Relaxed structures from a DFT study of Ti on In's site at the I2 stacking fault on (0001) in InN (P63mc)

They can include metastable forms and reference structures, such as a clean host or a free molecule. Learned potentials proposed many of the starting structures, and made any amorphous part.

A guest at one site (In95N96Ti, charge +1), relaxed in r2SCAN:
192
Lattice="10.6427 -6.1446 0 0 12.2892 0 -1.7738 -1.0241 22.9259" pbc="T T T"
N 5.322 -3.074 2.156
N 8.868 -3.072 2.157
N 0.001 0.001 2.152
N 3.547 0 2.156
N 7.095 0 2.155
N 1.774 3.072 2.156
N 5.322 3.072 2.157
N 8.87 3.072 2.159
N -0.001 6.146 2.156
N 3.548 6.144 2.155
N 7.096 6.146 2.159
N 1.773 9.216 2.157
In 8.872 -5.121 2.848
In 3.548 -2.049 2.845
In 7.094 -2.047 2.848
In 1.774 1.024 2.847
In 5.321 1.024 2.847
In 8.867 1.023 2.849
In 0 4.097 2.845
In 3.547 4.096 2.847
In 7.095 4.096 2.847
In 1.775 7.167 2.848
In 5.32 7.167 2.849
In 0.001 10.243 2.848
N 8.875 -5.121 5.023
N 3.548 -2.048 5.02
N 7.092 -2.043 5.023
N 1.776 1.025 5.021
N 5.319 1.025 5.021
N 8.863 1.023 5.024
N 0 4.096 5.019
N 3.547 4.093 5.021
N 7.095 4.096 5.021
N 1.777 7.163 5.023
N 5.318 7.163 5.024
N 0.003 10.247 5.023
In 5.321 -3.076 5.704
In 8.867 -3.07 5.704
In 0.008 0.004 5.719
In 3.547 -0.001 5.706
In 7.087 0.004 5.718
In 1.773 3.072 5.706
In 5.322 3.072 5.706
In 8.872 3.074 5.704
In -0.003 6.145 5.704
In 3.547 6.135 5.718
In 7.098 6.145 5.704
In 1.775 9.213 5.704
N 5.319 -3.083 7.877
N 8.861 -3.065 7.877
N 0.025 0.014 7.905
N 3.548 -0.004 7.885
N 7.07 0.014 7.904
N 1.77 3.074 7.885
N 5.325 3.074 7.885
N 8.877 3.079 7.877
N -0.01 6.148 7.877
N 3.548 6.116 7.904
N 7.106 6.148 7.877
N 1.776 9.206 7.877
In 8.875 -5.112 8.568
In 3.547 -2.06 8.563
In 7.085 -2.047 8.568
In 1.798 1.038 8.584
In 5.297 1.038 8.584
In 8.862 1.032 8.568
In -0.01 4.101 8.563
In 3.547 4.068 8.584
In 7.105 4.102 8.563
In 1.77 7.159 8.568
In 5.325 7.158 8.568
In 0.011 10.242 8.568
N 8.896 -5.11 10.747
N 3.548 -2.05 10.739
N 7.073 -2.03 10.747
N 8.842 1.034 10.747
N -0.001 4.097 10.739
N 7.097 4.097 10.739
N 1.778 7.14 10.747
N 5.317 7.14 10.747
N 0.023 10.259 10.747
N 1.943 1.122 10.816
N 5.152 1.122 10.816
N 3.548 3.901 10.816
In 7.095 -4.097 11.445
In 8.863 -1.021 11.447
In 8.875 5.124 11.446
In 0 8.193 11.445
In 3.548 8.186 11.446
In 1.796 -1.009 11.453
In 5.299 -1.009 11.453
Ti 3.548 2.048 11.454
In 0.024 2.06 11.453
In 7.071 2.06 11.453
In 1.776 5.093 11.453
In 5.32 5.093 11.453
N 3.548 2.048 13.414
N 7.095 -4.097 13.613
N 1.772 -1.016 13.614
N 5.323 -1.016 13.614
N 8.874 -1.027 13.614
N 0.007 2.042 13.614
N 7.089 2.042 13.614
N 1.782 5.118 13.614
N 5.313 5.118 13.614
N 8.864 5.117 13.614
N 0 8.193 13.613
N 3.548 8.199 13.614
In 5.323 -3.07 14.32
In 8.871 -3.075 14.32
In -0.008 -0.005 14.325
In 3.548 0.006 14.294
In 7.103 -0.005 14.325
In 1.779 3.069 14.294
In 5.317 3.069 14.293
In 8.867 3.07 14.32
In 0.003 6.144 14.32
In 7.092 6.144 14.32
In 3.548 6.154 14.325
In 1.773 9.219 14.32
N 5.321 -3.069 16.482
N 8.872 -3.074 16.482
N -0.001 -0.001 16.484
N 3.548 0.015 16.452
N 7.097 -0.001 16.484
N 1.787 3.065 16.452
N 5.309 3.065 16.452
N 8.866 3.071 16.482
N 0.003 6.143 16.482
N 3.548 6.146 16.484
N 7.093 6.143 16.482
N 1.774 9.22 16.482
In 7.095 -4.096 17.184
In 1.777 -1.02 17.176
In 5.318 -1.02 17.176
In 8.871 -1.025 17.185
In 0.005 2.049 17.176
In 3.548 2.048 17.193
In 7.09 2.049 17.176
In 1.776 5.116 17.176
In 5.319 5.116 17.176
In 8.867 5.12 17.185
In 0 8.193 17.184
In 3.548 8.195 17.185
N 7.095 -4.096 19.349
N 1.778 -1.022 19.341
N 5.318 -1.022 19.342
N 8.869 -1.024 19.35
N 0.004 2.05 19.341
N 7.092 2.05 19.342
N 1.774 5.117 19.342
N 5.321 5.116 19.342
N 8.869 5.121 19.35
N 0 8.193 19.349
N 3.548 8.193 19.35
N 3.548 2.049 19.351
In 5.322 -3.071 20.046
In 8.871 -3.073 20.046
In 0.002 0.001 20.043
In 7.094 0.001 20.044
In 8.868 3.071 20.046
In 0.002 6.144 20.046
In 3.548 6.143 20.044
In 7.094 6.144 20.046
In 1.774 9.219 20.046
In 3.548 -0.001 20.051
In 1.773 3.073 20.051
In 5.323 3.073 20.053
N 5.321 -3.071 22.214
N 8.869 -3.073 22.215
N 0.001 0 22.211
N 3.547 0 22.217
N 7.095 0.001 22.212
N 1.774 3.072 22.217
N 5.322 3.072 22.219
N 8.868 3.071 22.214
N 0.001 6.144 22.214
N 3.548 6.144 22.212
N 7.094 6.144 22.214
N 1.774 9.217 22.215
In 7.095 -4.096 22.91
In 1.773 -1.024 22.911
In 5.322 -1.024 22.911
In 8.869 -1.024 22.909
In 0 2.047 22.911
In 3.548 2.048 22.913
In 7.096 2.047 22.913
In 1.774 5.121 22.911
In 5.321 5.122 22.913
In 8.869 5.121 22.907
In 0 8.192 22.91
In 3.548 8.192 22.909

A guest at one site (In95N96Ti, charge +1), relaxed in r2SCAN:
192
Lattice="10.6427 -6.1446 0 0 12.2892 0 -1.7738 -1.0241 22.9259" pbc="T T T"
N 5.318 -3.071 2.162
N 8.872 -3.074 2.165
N -0.001 -0.001 2.154
N 3.55 -0.001 2.155
N 7.093 0.003 2.162
N 1.774 3.074 2.155
N 5.319 3.071 2.166
N 8.873 3.073 2.162
N 0 6.141 2.162
N 3.549 6.141 2.162
N 7.098 6.147 2.162
N 1.774 9.22 2.165
In 7.095 -2.048 2.843
In 1.774 1.024 2.827
In 8.869 1.024 2.847
In 7.096 4.097 2.843
In 1.774 7.168 2.843
In 5.322 7.169 2.847
In 8.874 -5.123 2.853
In 3.548 -2.043 2.853
In 5.318 1.022 2.853
In 0.005 4.094 2.853
In 3.544 4.094 2.853
In 0.001 10.246 2.853
N 8.884 -5.127 5.036
N 3.546 -2.033 5.036
N 7.097 -2.049 5.016
N 1.774 1.024 4.998
N 5.308 1.018 5.036
N 8.869 1.024 5.024
N 0.013 4.087 5.036
N 3.536 4.087 5.036
N 7.095 4.096 5.017
N 1.774 7.17 5.017
N 5.322 7.169 5.024
N 0.002 10.256 5.036
In 5.322 -3.069 5.705
In 8.867 -3.071 5.704
In 0.021 0.012 5.716
In 3.528 0.012 5.716
In 7.093 -0.001 5.705
In 1.774 3.049 5.716
In 5.325 3.074 5.704
In 8.87 3.075 5.705
In 0.003 6.143 5.705
In 3.546 6.143 5.705
In 7.098 6.143 5.705
In 1.774 9.214 5.704
N 5.304 -3.054 7.877
N 8.87 -3.073 7.873
N 7.071 0.007 7.877
N 0.166 0.095 7.939
N 3.383 0.095 7.939
N 1.775 2.881 7.939
N 5.322 3.072 7.873
N 8.888 3.091 7.877
N 0.008 6.119 7.877
N 3.542 6.119 7.877
N 7.122 6.151 7.877
N 1.775 9.217 7.873
In 8.892 -5.111 8.574
In 3.529 -2.034 8.574
In 7.093 -2.047 8.575
Ti 1.775 1.024 8.566
In 5.3 1.033 8.574
In 8.87 1.024 8.566
In 0.004 4.073 8.574
In 3.545 4.073 8.574
In 7.099 4.098 8.575
In 1.775 7.165 8.575
In 5.322 7.169 8.566
In 0.02 10.256 8.574
N 1.775 1.024 10.526
N 8.876 -5.129 10.736
N 7.103 -2.052 10.742
N 3.552 -2.039 10.736
N 5.316 1.016 10.735
N 8.87 1.024 10.735
N 0.011 4.095 10.736
N 3.538 4.095 10.736
N 7.089 4.092 10.742
N 1.775 7.177 10.742
N 5.322 7.169 10.735
N -0.003 10.25 10.736
In 7.098 -4.101 11.447
In 1.775 -1.019 11.413
In 8.875 -1.024 11.447
In 0.005 2.046 11.413
In 3.544 2.045 11.413
In 7.093 2.043 11.447
In 5.317 5.121 11.447
In -0.002 8.197 11.447
In 3.551 8.197 11.447
In 5.331 -1.03 11.453
In 1.775 5.131 11.453
In 8.86 5.115 11.453
N 7.1 -4.101 13.615
N 1.774 -1.007 13.578
N 5.325 -1.026 13.619
N 8.876 -1.026 13.614
N 0.015 2.04 13.578
N 3.533 2.039 13.578
N 7.091 2.043 13.614
N 1.774 5.124 13.619
N 5.315 5.118 13.614
N 8.866 5.118 13.619
N -0.001 8.199 13.615
N 3.55 8.199 13.614
In 5.327 -3.074 14.324
In 8.879 -3.078 14.309
In -0.002 -0.001 14.313
In 3.55 -0.001 14.314
In 7.1 -0.004 14.325
In 1.774 3.074 14.314
In 5.312 3.066 14.309
In 8.864 3.07 14.325
In 7.091 6.14 14.325
In 0.002 6.15 14.324
In 3.547 6.15 14.325
In 1.774 9.228 14.309
N 5.323 -3.073 16.488
N 8.874 -3.075 16.476
N 0.001 0 16.478
N 3.547 0 16.478
N 7.097 -0.002 16.489
N 1.774 3.071 16.478
N 5.316 3.069 16.475
N 8.867 3.071 16.489
N 0.001 6.146 16.488
N 3.547 6.146 16.489
N 7.094 6.143 16.489
N 1.774 9.223 16.476
In 7.098 -4.097 17.183
In 1.774 -1.022 17.185
In 5.321 -1.024 17.184
In 8.871 -1.027 17.184
In 0.002 2.047 17.185
In 3.546 2.047 17.185
In 7.092 2.048 17.184
In 1.774 5.12 17.184
In 5.319 5.117 17.184
In 8.87 5.121 17.184
In 0.002 8.195 17.183
In 3.547 8.196 17.184
N 7.096 -4.096 19.351
N 1.774 -1.024 19.352
N 5.321 -1.024 19.353
N 8.87 -1.025 19.353
N 0.001 2.048 19.352
N 3.548 2.048 19.352
N 7.093 2.048 19.353
N 1.774 5.12 19.353
N 5.321 5.118 19.353
N 8.87 5.121 19.352
N 0.001 8.193 19.351
N 3.548 8.193 19.353
In 5.322 -3.073 20.05
In 8.869 -3.073 20.049
In 0 0 20.049
In 3.548 0 20.049
In 7.096 -0.001 20.048
In 1.775 3.072 20.049
In 8.869 3.071 20.046
In 0 6.145 20.05
In 3.548 6.145 20.048
In 7.095 6.145 20.046
In 1.774 9.217 20.049
In 5.321 3.072 20.053
N 5.322 -3.073 22.223
N 8.868 -3.073 22.219
N 0 0 22.22
N 3.548 0.001 22.22
N 7.096 0 22.221
N 1.775 3.072 22.22
N 5.321 3.072 22.225
N 8.87 3.071 22.217
N 0 6.145 22.223
N 3.548 6.145 22.221
N 7.095 6.145 22.217
N 1.773 9.216 22.219
In 7.097 -4.098 22.914
In 1.776 -1.025 22.908
In 5.321 -1.023 22.913
In 8.869 -1.025 22.912
In 0 2.05 22.908
In 3.547 2.047 22.916
In 7.097 2.048 22.913
In 1.775 5.119 22.913
In 5.322 5.122 22.913
In 8.867 5.119 22.906
In 0 8.194 22.914
In 3.547 8.193 22.913

A guest at one site (In95N96Ti, charge +1), relaxed in r2SCAN:
192
Lattice="10.6427 -6.1446 0 0 12.2892 0 -1.7738 -1.0241 22.9259" pbc="T T T"
N 5.321 -3.072 2.149
N 8.87 -3.073 2.149
N 5.322 3.072 2.148
N 8.871 3.073 2.15
N 0.001 6.143 2.149
N 7.097 6.146 2.15
N 1.774 9.217 2.149
N 0.001 0 2.155
N 3.548 0 2.155
N 7.095 0.001 2.151
N 1.775 3.072 2.155
N 3.549 6.144 2.151
In 8.869 -5.12 2.849
In 3.547 -2.049 2.847
In 7.095 -2.049 2.845
In 5.322 1.026 2.848
In 8.871 1.024 2.845
In 0 4.096 2.847
In 3.55 4.096 2.848
In 7.097 4.097 2.844
In 1.774 7.169 2.845
In 5.323 7.169 2.845
In 0.001 10.24 2.849
In 1.774 1.024 2.851
N 8.87 -5.12 5.02
N 7.095 -2.05 5.016
N 3.546 -2.047 5.017
N 1.774 1.024 5.021
N 5.321 1.026 5.019
N 8.872 1.024 5.017
N 0.001 4.094 5.017
N 3.55 4.094 5.019
N 7.098 4.097 5.015
N 1.772 7.169 5.016
N 5.323 7.17 5.017
N 0.001 10.241 5.02
In 5.319 -3.07 5.71
In 8.869 -3.072 5.71
In 0.001 0 5.711
In 3.549 0 5.711
In 7.097 0 5.703
In 1.775 3.072 5.711
In 5.326 3.075 5.711
In 8.87 3.072 5.709
In 0.001 6.141 5.71
In 3.548 6.145 5.703
In 7.096 6.144 5.709
In 1.775 9.216 5.71
N 5.312 -3.066 7.885
N 8.868 -3.073 7.885
N 0.001 0 7.886
N 3.549 0.002 7.885
N 7.096 0 7.873
N 1.777 3.072 7.885
N 5.333 3.078 7.886
N 8.871 3.071 7.884
N 0.001 6.133 7.885
N 3.549 6.145 7.873
N 7.096 6.146 7.884
N 1.773 9.215 7.885
In 8.869 -5.12 8.573
In 3.54 -2.043 8.584
In 7.091 -2.046 8.567
In 1.775 1.024 8.573
In 5.327 1.027 8.567
In 8.87 1.019 8.566
In 0.001 4.086 8.584
In 3.553 4.099 8.567
In 7.105 4.102 8.584
In 1.775 7.163 8.567
In 5.318 7.171 8.566
In 0.001 10.24 8.573
N 7.085 -2.044 10.746
N 5.332 1.031 10.746
N 8.871 1.012 10.746
N 3.559 4.101 10.746
N 1.773 7.157 10.746
N 5.313 7.176 10.746
N 8.866 -5.118 10.758
N 3.523 -2.034 10.776
N 1.778 1.026 10.758
N 0.001 4.067 10.776
N 7.121 4.111 10.776
N 0.001 10.237 10.758
In 7.085 -4.09 11.437
In 5.315 -1.015 11.445
In 8.865 -1.035 11.445
In 7.107 2.049 11.445
In 3.559 2.054 11.437
In 1.779 5.11 11.445
In 5.329 5.129 11.445
In 0.001 8.18 11.437
In 3.537 8.194 11.445
In 1.75 -1.01 11.465
In 0.001 2.02 11.465
In 8.894 5.134 11.465
N 7.09 -4.094 13.613
N 8.873 -1.054 13.624
N 5.294 -1.012 13.624
N 3.553 2.051 13.613
N 7.12 2.066 13.624
N 1.771 5.09 13.624
N 5.349 5.132 13.624
N 0.001 8.186 13.613
N 3.524 8.21 13.624
N 1.607 -0.928 13.697
N 0.001 1.855 13.697
N 9.037 5.217 13.697
In 5.313 -3.068 14.32
In 8.867 -3.101 14.326
Ti 0.001 0 14.338
In 3.524 0.016 14.326
In 7.096 0 14.318
In 1.777 3.043 14.326
In 5.331 3.077 14.32
In 8.895 3.084 14.326
In 0.001 6.134 14.32
In 3.548 6.144 14.318
In 7.119 6.16 14.326
In 1.749 9.229 14.326
N 0.001 0 16.287
N 5.32 -3.071 16.482
N 8.871 -3.08 16.482
N 3.541 0.002 16.482
N 7.096 0 16.481
N 1.773 3.065 16.482
N 5.324 3.073 16.482
N 8.875 3.077 16.482
N 0 6.142 16.482
N 3.548 6.144 16.481
N 7.103 6.147 16.482
N 1.769 9.221 16.482
In 7.09 -4.093 17.187
In 1.771 -1.022 17.16
In 5.321 -1.023 17.181
In 8.869 -1.026 17.181
In 0 2.044 17.16
In 7.097 2.049 17.181
In 3.554 2.051 17.187
In 1.774 5.119 17.181
In 5.323 5.121 17.181
In 8.873 5.122 17.16
In 0.001 8.186 17.187
In 3.547 8.193 17.181
N 7.095 -4.096 19.346
N 1.761 -1.017 19.318
N 5.319 -1.023 19.344
N 8.87 -1.027 19.344
N 0.001 2.033 19.318
N 3.549 2.048 19.347
N 7.098 2.05 19.344
N 1.774 5.118 19.344
N 5.325 5.121 19.344
N 8.883 5.128 19.318
N 0.001 8.192 19.346
N 3.546 8.194 19.344
In 5.32 -3.071 20.047
In 8.872 -3.076 20.04
In 3.544 -0.001 20.04
In 7.096 0 20.045
In 1.771 3.069 20.04
In 5.323 3.073 20.047
In 8.871 3.077 20.039
In 0.001 6.143 20.047
In 3.548 6.144 20.045
In 7.1 6.144 20.039
In 1.773 9.221 20.04
In 0 0 20.058
N 5.322 -3.072 22.212
N 8.873 -3.075 22.205
N 0 0 22.216
N 3.545 -0.002 22.205
N 7.096 0 22.21
N 1.771 3.07 22.205
N 5.322 3.072 22.211
N 8.87 3.076 22.204
N 0.001 6.145 22.212
N 3.548 6.144 22.21
N 7.099 6.143 22.204
N 1.774 9.221 22.205
In 7.097 -4.098 22.906
In 1.775 -1.025 22.915
In 5.321 -1.023 22.909
In 0.001 2.049 22.915
In 3.547 2.047 22.906
In 7.097 2.049 22.908
In -1.773 5.119 22.907
In 1.775 5.119 22.909
In 5.323 5.121 22.908
In 8.869 5.12 22.915
In 0 8.195 22.906
In 3.547 8.193 22.907

A guest at one site (In95N96Ti, charge +1), relaxed in r2SCAN:
192
Lattice="10.6427 -6.1446 0 0 12.2892 0 -1.7738 -1.0241 22.9259" pbc="T T T"
N 0 0.001 2.138
N 5.322 -3.072 2.154
N 8.871 -3.088 2.174
N 3.533 0.007 2.175
N 7.096 0.001 2.161
N 1.772 3.057 2.175
N 5.321 3.073 2.154
N 8.882 3.082 2.174
N 0 6.146 2.154
N 3.548 6.145 2.161
N 7.11 6.152 2.174
N 1.761 9.227 2.174
In 7.096 -2.05 2.842
In 3.551 -2.05 2.839
In 5.319 1.025 2.842
In 8.871 1.027 2.842
In 0 4.101 2.839
In 3.547 4.094 2.842
In 7.092 4.095 2.839
In 1.772 7.171 2.842
In 5.325 7.17 2.842
In 8.889 -5.132 2.857
In 1.754 1.013 2.857
In 0 10.265 2.857
N 3.552 -2.05 5.008
N 7.116 -2.066 5.015
N 5.295 1.016 5.015
N 8.875 1.052 5.015
N 0 4.102 5.008
N 3.527 4.079 5.015
N 7.091 4.094 5.008
N 1.769 7.196 5.015
N 5.348 7.16 5.015
N 9.032 -5.214 5.081
N 1.611 0.93 5.081
N 0 10.43 5.081
In 5.328 -3.075 5.709
In 8.893 -3.083 5.708
Ti 0 0.001 5.711
In 3.526 -0.014 5.708
In 7.095 0.001 5.701
In 1.751 3.061 5.708
In 5.315 3.069 5.709
In 8.868 3.099 5.708
In 3.548 6.145 5.701
In 7.117 6.131 5.708
In 0 6.152 5.709
In 1.776 9.243 5.708
N 0 0.001 7.66
N 5.324 -3.073 7.871
N 8.875 -3.076 7.865
N 3.541 -0.002 7.865
N 7.095 0.001 7.864
N 1.768 3.068 7.865
N 5.319 3.071 7.871
N 8.87 3.08 7.865
N 0 6.148 7.871
N 3.548 6.145 7.864
N 7.102 6.142 7.865
N 1.773 9.225 7.865
In 8.873 -5.122 8.542
In 1.77 1.022 8.541
In 0 10.246 8.542
In 3.554 -2.051 8.576
In 7.099 -2.048 8.569
In 5.32 1.022 8.569
In 8.868 1.027 8.569
In 0 4.103 8.576
In 3.545 4.097 8.569
In 7.09 4.094 8.576
In 1.776 7.172 8.569
In 5.323 7.167 8.569
N 8.884 -5.129 10.706
N 3.551 -2.049 10.742
N 7.101 -2.049 10.738
N 1.759 1.016 10.706
N 5.317 1.02 10.738
N 8.868 1.031 10.737
N 0 4.101 10.742
N 3.542 4.095 10.738
N 7.092 4.095 10.742
N 1.776 7.175 10.738
N 5.326 7.165 10.738
N 0 10.259 10.706
In 7.104 -4.101 11.436
In 1.776 -1.025 11.443
In 3.538 2.043 11.436
In 0 2.052 11.443
In 8.867 5.12 11.442
In 0 8.204 11.436
In 5.326 -1.027 11.451
In 8.87 -1.018 11.451
In 7.09 2.046 11.451
In 1.773 5.127 11.451
In 5.317 5.117 11.451
In 3.553 8.191 11.451
N 7.101 -4.099 13.608
N 1.773 -1.023 13.612
N 5.323 -1.026 13.621
N 8.87 -1.021 13.62
N 0 2.048 13.612
N 3.541 2.045 13.608
N 7.092 2.048 13.621
N 1.773 5.123 13.621
N 5.319 5.119 13.621
N 8.87 5.121 13.611
N 0 8.2 13.608
N 3.55 8.192 13.62
In 5.326 -3.075 14.322
In 8.87 -3.071 14.321
In 0 0 14.321
In 3.548 -0.001 14.322
In 7.095 0 14.327
In 1.772 3.074 14.322
In 5.315 3.069 14.321
In 8.867 3.073 14.321
In 3.547 6.145 14.327
In 7.095 6.143 14.321
In 0 6.151 14.322
In 1.776 9.218 14.321
N 5.323 -3.073 16.49
N 8.869 -3.071 16.489
N 0 0 16.489
N 3.547 0 16.49
N 7.095 0 16.495
N 1.774 3.073 16.49
N 5.318 3.071 16.489
N 8.869 3.073 16.489
N 0 6.147 16.49
N 3.547 6.145 16.495
N 7.095 6.145 16.489
N 1.774 9.217 16.489
In 7.097 -4.096 17.186
In 1.774 -1.024 17.186
In 5.321 -1.025 17.187
In 8.87 -1.024 17.189
In 0 2.049 17.186
In 3.546 2.048 17.19
In 7.094 2.049 17.185
In 1.773 5.121 17.187
In 5.321 5.119 17.185
In 8.869 5.121 17.185
In 0.001 8.195 17.186
In 3.548 8.194 17.189
N 7.096 -4.095 19.357
N 1.774 -1.025 19.356
N 5.321 -1.024 19.359
N 8.869 -1.024 19.362
N -0.001 2.049 19.356
N 3.548 2.049 19.362
N 7.094 2.049 19.356
N 1.773 5.121 19.359
N 5.321 5.119 19.356
N 8.869 5.121 19.357
N 0.001 8.194 19.357
N 3.547 8.194 19.362
In 0.001 0.001 20.045
In 7.094 0.002 20.05
In 8.869 3.071 20.045
In 3.549 6.144 20.05
In 7.094 6.145 20.045
In 5.323 -3.072 20.051
In 8.869 -3.073 20.053
In 3.547 -0.001 20.051
In 1.772 3.073 20.051
In 5.322 3.073 20.053
In 0.001 6.147 20.051
In 1.773 9.218 20.053
N 5.326 -3.073 22.226
N 8.869 -3.075 22.23
N 0.001 0.001 22.218
N 3.545 -0.003 22.226
N 7.094 0.005 22.225
N 1.77 3.072 22.226
N 5.324 3.074 22.23
N 8.869 3.072 22.218
N 0.001 6.149 22.226
N 3.551 6.142 22.225
N 7.094 6.146 22.218
N 1.771 9.219 22.23
In 7.096 -4.101 22.917
In 1.769 -1.021 22.917
In 5.322 -1.024 22.911
In 8.869 -1.023 22.906
In 0 2.043 22.917
In 3.547 2.048 22.906
In 7.1 2.052 22.917
In 1.774 5.121 22.911
In 5.326 5.123 22.917
In 8.869 5.121 22.893
In -0.004 8.196 22.917
In 3.549 8.193 22.906

A guest at one site (In95N96Ti, charge +1), relaxed in r2SCAN:
192
Lattice="10.6427 -6.1446 0 0 12.2892 0 -1.7738 -1.0241 22.9259" pbc="T T T"
N 5.32 -3.07 2.142
N 8.869 -3.072 2.144
N 0.014 0.008 2.114
N 3.535 0.008 2.114
N 7.093 0.002 2.142
N 1.775 3.057 2.114
N 5.322 3.073 2.144
N 8.872 3.074 2.142
N 0.001 6.142 2.142
N 3.548 6.142 2.142
N 7.098 6.146 2.142
N 1.775 9.217 2.144
In 8.875 -5.121 2.837
In 3.547 -2.043 2.837
In 7.095 -2.047 2.845
In 5.317 1.023 2.837
In 8.869 1.024 2.844
In 0.004 4.093 2.837
In 3.545 4.093 2.837
In 7.097 4.097 2.845
In 1.775 7.168 2.844
In 5.322 7.169 2.844
In 0.002 10.246 2.837
In 1.775 1.025 2.855
N 8.873 -5.122 5.002
N 3.548 -2.044 5.002
N 7.096 -2.048 5.009
N 1.775 1.025 5.013
N 5.319 1.023 5.002
N 8.869 1.024 5.009
N 0.004 4.095 5.002
N 3.545 4.095 5.002
N 7.095 4.096 5.009
N 1.775 7.169 5.009
N 5.322 7.169 5.009
N 0.001 10.245 5.002
In 5.321 -3.071 5.706
In 8.871 -3.072 5.704
In 0 0 5.713
In 3.55 0 5.713
In 7.095 0.001 5.707
In 1.775 3.074 5.713
In 5.32 3.072 5.704
In 8.871 3.073 5.706
In 0.001 6.144 5.706
In 3.548 6.144 5.707
In 7.097 6.146 5.706
In 1.775 9.219 5.704
N 5.322 -3.072 7.874
N 8.87 -3.071 7.872
N 0.001 0.001 7.878
N 3.549 0.001 7.879
N 7.095 0.001 7.875
N 1.775 3.073 7.879
N 5.321 3.072 7.872
N 8.87 3.073 7.874
N 0.001 6.145 7.874
N 3.549 6.144 7.875
N 7.096 6.146 7.874
N 1.775 9.218 7.872
In 8.869 -5.119 8.574
In 3.549 -2.049 8.574
In 7.096 -2.048 8.573
In 1.775 1.025 8.576
In 5.322 1.026 8.577
In 8.87 1.025 8.574
In 0 4.098 8.574
In 3.549 4.097 8.577
In 7.095 4.097 8.57
In 1.774 7.169 8.573
In 5.322 7.169 8.574
In 0.001 10.24 8.574
N 7.095 4.096 10.747
N 8.869 -5.119 10.75
N 3.549 -2.049 10.75
N 7.095 -2.048 10.751
N 1.775 1.025 10.752
N 5.322 1.026 10.754
N 8.871 1.024 10.752
N 0 4.098 10.75
N 3.55 4.096 10.754
N 1.773 7.168 10.751
N 5.322 7.17 10.752
N 0.001 10.241 10.75
In 1.776 -1.025 11.448
In 0 2.05 11.448
In 8.868 5.12 11.446
In 7.096 -4.096 11.455
In 5.321 -1.023 11.453
In 8.868 -1.025 11.453
In 3.547 2.048 11.457
In 7.098 2.049 11.452
In 1.775 5.12 11.453
In 5.324 5.122 11.453
In 0.001 8.194 11.455
In 3.547 8.193 11.452
N 7.098 -4.098 13.638
N 1.775 -1.025 13.627
N 5.319 -1.021 13.634
N 8.868 -1.028 13.634
N 0 2.05 13.627
N 3.545 2.047 13.639
N 7.099 2.05 13.633
N 1.775 5.117 13.634
N 5.325 5.123 13.634
N 8.868 5.12 13.625
N 0 8.196 13.638
N 3.544 8.194 13.633
In 5.321 -3.072 14.321
In 8.873 -3.075 14.331
In 0 0 14.307
In 3.543 -0.003 14.331
In 7.095 0 14.325
In 1.769 3.07 14.331
In 5.322 3.073 14.321
In 8.87 3.078 14.331
In 0 6.144 14.321
In 3.548 6.144 14.325
In 7.1 6.142 14.331
In 1.774 9.222 14.331
N 5.321 -3.072 16.494
N 8.882 -3.082 16.514
N 0 0 16.478
N 3.533 -0.006 16.514
N 7.095 0 16.501
N 1.761 3.063 16.514
N 5.322 3.073 16.494
N 8.871 3.088 16.514
N 0 6.144 16.494
N 3.548 6.144 16.501
N 7.11 6.138 16.514
N 1.772 9.233 16.514
In 7.092 -4.094 17.179
In 1.754 -1.013 17.196
In 5.319 -1.025 17.182
In 8.871 -1.026 17.182
In 0 2.025 17.196
In 3.551 2.05 17.179
In 7.097 2.051 17.182
In 1.772 5.118 17.182
In 5.325 5.12 17.182
In 8.89 5.132 17.196
In 0 8.189 17.179
In 3.547 8.195 17.182
N 7.092 -4.094 19.347
N 3.552 2.05 19.347
N 0 8.189 19.347
N 8.875 -1.051 19.354
N 5.296 -1.015 19.354
N 1.611 -0.93 19.419
N 0 1.859 19.419
N 7.116 2.067 19.354
N 1.769 5.093 19.354
N 5.348 5.129 19.354
N 9.033 5.215 19.42
N 3.527 8.211 19.354
In 5.316 -3.069 20.047
In 8.868 -3.098 20.047
Ti 0 0 20.05
In 3.526 0.014 20.047
In 7.096 0 20.04
In 1.775 3.046 20.047
In 5.328 3.076 20.047
In 8.892 3.084 20.047
In 0 6.138 20.047
In 3.548 6.144 20.04
In 7.117 6.158 20.047
In 1.751 9.229 20.047
N 0 0 21.998
N 5.32 -3.071 22.209
N 8.871 -3.079 22.204
N 3.541 0.002 22.204
N 7.096 0 22.204
N 1.772 3.065 22.204
N 5.323 3.073 22.209
N 8.874 3.078 22.204
N 0 6.143 22.209
N 3.548 6.145 22.204
N 7.103 6.146 22.204
N 1.769 9.222 22.204
In 7.091 -4.094 22.91
In -1.769 -1.021 22.88
In 1.77 -1.021 22.88
In 5.321 -1.023 22.905
In 8.869 -1.026 22.905
In 0 2.043 22.88
In 7.097 2.049 22.905
In 3.553 2.051 22.91
In 1.775 5.119 22.905
In 5.323 5.122 22.905
In 0.001 8.188 22.91
In 3.547 8.193 22.905
